Relaxed structures: Pnma MoO3(100) on Immm CsO(011)

3 cells of MoO3(100) on 2 of CsO(011), with [011] along [11-1]; the film is strained by +0.9% and −3.3% in the plane and +2.5% along its normal. The learned potential PET-MAD placed the film on the substrate, for up to three pairs of terminations. DFT then relaxed up to 6 Å on each side of the interface, with the rest of the substrate held and the rest of the film rigid, and the same atoms of each slab alone.

The interface (16 Cs, 18 Mo and 70 O atoms), relaxed in r2SCAN+rVV10:
104
Lattice="2.1404 4.9187 0 -6.4211 4.9187 0 0 0 53.76" pbc="T T F"
Cs -0.017 1.579 6.928
Cs -2.157 6.498 6.928
O -4.301 4.653 7.652
O -0.02 4.653 7.652
O -4.299 5.663 8.767
O -0.019 5.663 8.767
Cs -2.153 3.757 9.41
Cs -4.294 8.676 9.41
Cs -4.281 5.817 11.873
Cs 0 5.817 11.873
O -2.14 3.91 12.508
O -4.281 8.829 12.508
O -2.14 4.888 13.655
O -4.281 9.807 13.655
Cs 0 2.982 14.29
Cs -2.14 7.901 14.29
Cs 0 0.122 16.73
Cs -2.14 5.04 16.73
O 0 3.135 17.366
O -2.14 8.053 17.366
O -4.281 4.112 18.512
O 0 4.112 18.512
Cs -2.14 2.206 19.147
Cs -4.281 7.125 19.147
Cs -4.318 4.267 21.673
Cs 0.064 4.272 21.672
O -2.105 2.343 22.164
O -4.283 7.193 22.194
O -2.134 3.328 23.201
O -4.265 8.114 23.284
Cs -2.097 6.293 24.261
Cs -0.061 1.599 24.564
O -2.515 2.484 26.426
O 0.893 4.13 26.408
O -4.102 5.737 26.4
Mo -2.729 2.424 28.111
Mo 0.82 4.063 28.106
Mo -4.182 5.696 28.099
O -2.221 6.597 28.195
O -0.794 3.312 28.308
O -5.811 4.964 28.269
O -3.269 4.149 28.71
O 0.297 5.783 28.734
O -4.682 7.426 28.703
O -2.55 2.51 30.511
O 1.023 4.146 30.52
O -3.971 5.789 30.507
O 0.035 1.721 30.891
O -1.393 5.001 30.893
O -2.819 8.28 30.891
Mo -2.964 4.28 31.112
Mo 0.605 5.918 31.112
Mo -4.389 7.558 31.113
O -3.121 4.209 32.774
O 0.446 5.848 32.774
O -4.548 7.488 32.774
O -0.621 3.388 33.413
O -5.615 5.027 33.413
O -2.048 6.667 33.413
Mo -0.473 3.476 35.078
Mo -5.468 5.116 35.078
Mo -1.9 6.755 35.078
O -2.485 2.587 35.299
O 1.082 4.227 35.299
O -3.912 5.867 35.299
O -0.076 1.707 35.665
O -1.503 4.986 35.665
O -2.93 8.265 35.665
O -0.737 3.364 37.485
O -5.731 5.004 37.485
O -2.164 6.644 37.485
O -3.323 4.128 37.852
O 0.245 5.767 37.852
O -4.75 7.407 37.852
Mo -0.337 1.591 38.072
Mo -1.764 4.87 38.072
Mo -3.191 8.149 38.072
O -0.186 1.671 39.738
O -1.613 4.95 39.738
O -3.039 8.23 39.738
O -2.684 2.491 40.4
O 0.883 4.131 40.4
O -4.111 5.77 40.4
Mo -2.834 2.422 42.064
Mo 0.734 4.061 42.064
Mo -4.261 5.701 42.064
O -0.834 3.341 42.292
O -5.828 4.981 42.292
O -2.26 6.62 42.292
O -3.236 4.199 42.646
O 0.331 5.839 42.646
O -4.663 7.478 42.646
O -2.574 2.538 44.48
O 0.993 4.178 44.48
O -4.001 5.817 44.48
O 0.017 1.756 44.864
O -1.409 5.035 44.864
O -2.836 8.314 44.864
Mo -2.981 4.312 45.08
Mo 0.586 5.951 45.08
Mo -4.408 7.591 45.08
O -3.142 4.24 46.737
O 0.426 5.88 46.737
O -4.569 7.519 46.737

The slab of Immm CsO(011) alone (16 Cs and 16 O atoms), relaxed in r2SCAN+rVV10:
32
Lattice="2.1404 4.9187 0 -6.4211 4.9187 0 0 0 30.24" pbc="T T F"
Cs -0.017 1.579 6.53
Cs -2.157 6.498 6.53
O -4.301 4.653 7.254
O -0.02 4.653 7.254
O -4.299 5.663 8.369
O -0.019 5.663 8.369
Cs -2.153 3.757 9.012
Cs -4.294 8.676 9.012
Cs -4.281 5.817 11.475
Cs 0 5.817 11.475
O -2.14 3.91 12.111
O -4.281 8.829 12.111
O -2.14 4.888 13.257
O -4.281 9.807 13.257
Cs 0 2.982 13.892
Cs -2.14 7.901 13.892
Cs 0 0.122 16.332
Cs -2.14 5.04 16.332
O 0 3.135 16.968
O -2.14 8.053 16.968
O -4.281 4.112 18.114
O 0 4.112 18.114
Cs -2.14 2.206 18.749
Cs -4.281 7.125 18.749
Cs -4.264 4.262 21.2
Cs 0.012 4.261 21.204
O -2.127 2.327 21.897
O -4.265 7.249 21.895
O -2.126 3.384 22.959
O -4.265 8.307 22.955
Cs 0.017 1.51 23.673
Cs -2.127 6.431 23.676

The strained slab of Pnma MoO3(100) alone (18 Mo and 54 O atoms), relaxed in r2SCAN+rVV10:
72
Lattice="2.1404 4.9187 0 -6.4211 4.9187 0 0 0 33.6" pbc="T T F"
O -2.64 2.478 6.703
O 0.927 4.117 6.703
O -4.066 5.758 6.703
Mo -2.797 2.409 8.361
Mo 0.77 4.048 8.361
Mo -4.224 5.688 8.361
O -0.803 3.324 8.575
O -5.796 4.962 8.576
O -2.23 6.603 8.577
O -3.203 4.184 8.95
O 0.365 5.824 8.95
O -4.628 7.464 8.949
O -2.529 2.514 10.781
O 1.039 4.154 10.782
O -3.954 5.794 10.781
O 0.062 1.733 11.141
O -1.365 5.013 11.14
O -2.79 8.289 11.14
Mo -2.933 4.29 11.368
Mo 0.635 5.93 11.368
Mo -4.359 7.569 11.368
O -3.088 4.223 13.03
O 0.48 5.862 13.03
O -4.514 7.502 13.03
O -0.588 3.402 13.669
O -5.582 5.041 13.669
O -2.015 6.681 13.669
Mo -0.44 3.49 15.334
Mo -5.434 5.13 15.334
Mo -1.867 6.769 15.334
O -2.452 2.602 15.555
O 1.116 4.241 15.555
O -3.879 5.881 15.555
O -0.043 1.721 15.92
O -1.47 5 15.92
O -2.896 8.28 15.92
O -0.704 3.379 17.741
O -5.698 5.018 17.741
O -2.131 6.658 17.741
O -3.289 4.142 18.107
O 0.278 5.781 18.107
O -4.716 7.421 18.107
Mo -0.304 1.605 18.328
Mo -1.731 4.884 18.328
Mo -3.158 8.164 18.328
O -0.152 1.685 19.994
O -1.579 4.965 19.994
O -3.006 8.244 19.994
O -2.651 2.505 20.656
O 0.916 4.145 20.656
O -4.078 5.784 20.656
Mo -2.8 2.436 22.32
Mo 0.767 4.076 22.32
Mo -4.227 5.715 22.32
O -0.8 3.355 22.548
O -5.794 4.995 22.548
O -2.227 6.634 22.548
O -3.203 4.213 22.901
O 0.364 5.853 22.901
O -4.63 7.492 22.901
O -2.541 2.552 24.736
O 1.027 4.192 24.736
O -3.967 5.831 24.736
O 0.051 1.77 25.12
O -1.376 5.049 25.12
O -2.803 8.329 25.12
Mo -2.948 4.326 25.336
Mo 0.62 5.965 25.336
Mo -4.375 7.605 25.336
O -3.108 4.254 26.993
O 0.459 5.894 26.993
O -4.535 7.533 26.993
